Relaxed crystal structures

Ba(VO)2(PO4)2 (P21/c), relaxed in r2SCAN+U:
{"group": "P2_1/c", "cell": {"a": 5.238, "b": 9.218, "c": 16.266, "beta": 92.77}, "sites": [["Ba", "4e", -0.0026, 0.2037, 0.1825], ["V", "4e", 0.1224, 0.684, 0.5639], ["V", "4e", 0.4567, 0.048, 0.3419], ["P", "4e", 0.3805, 0.094, 0.8299], ["P", "4e", 0.3885, 0.2031, 0.5255], ["O", "4e", 0.1368, 0.0713, 0.8779], ["O", "4e", 0.1511, 0.1958, 0.0248], ["O", "4e", 0.1698, 0.6708, 0.117], ["O", "4e", 0.1952, 0.5223, 0.8027], ["O", "4e", 0.347, 0.5152, 0.2585], ["O", "4e", 0.3553, 0.7141, 0.4728], ["O", "4e", 0.3614, 0.1042, 0.4512], ["O", "4e", 0.3739, 0.5569, 0.6195], ["O", "4e", 0.3746, 0.1239, 0.6091], ["O", "4e", 0.3907, 0.2506, 0.2958]]}

Mg2VO3 (I4/mmm), relaxed in r2SCAN+U:
{"group": "I4/mmm", "cell": {"a": 3.008, "c": 12.749}, "sites": [["V", "2a", 0, 0, 0], ["Mg", "4e", 0, 0, 0.3332], ["O", "2b", 0, 0, 0.5], ["O", "4e", 0, 0, 0.1692]]}

Al2VO5 (Cmcm), relaxed in r2SCAN+U:
{"group": "Cmcm", "cell": {"a": 3.546, "b": 9.329, "c": 9.71}, "sites": [["Al", "8f", 0, 0.1411, 0.0552], ["V", "4c", 0, 0.8209, 0.25], ["O", "4c", 0, 0.2468, 0.25], ["O", "8f", 0, 0.0451, 0.6158], ["O", "8f", 0, 0.3122, 0.569]]}

Al2VO5 (C2/c), relaxed in r2SCAN+U:
{"group": "C2/c", "cell": {"a": 9.483, "b": 4.898, "c": 6.801, "beta": 111.46}, "sites": [["Al", "8f", 0.1292, 0.5083, 0.2175], ["V", "4a", 0, 0, 0], ["O", "8f", 0.0859, 0.6553, 0.4483], ["O", "8f", 0.1878, 0.8486, 0.1549], ["O", "4e", 0, 0.2108, 0.25]]}

Al2VO5 (C2/c), relaxed in r2SCANh:
{"group": "C2/c", "cell": {"a": 9.455, "b": 4.88, "c": 6.781, "beta": 111.49}, "sites": [["Al", "8f", 0.129, 0.5084, 0.2174], ["V", "4a", 0, 0, 0], ["O", "8f", 0.0857, 0.6557, 0.4483], ["O", "8f", 0.1875, 0.8493, 0.1547], ["O", "4e", 0, 0.2102, 0.25]]}
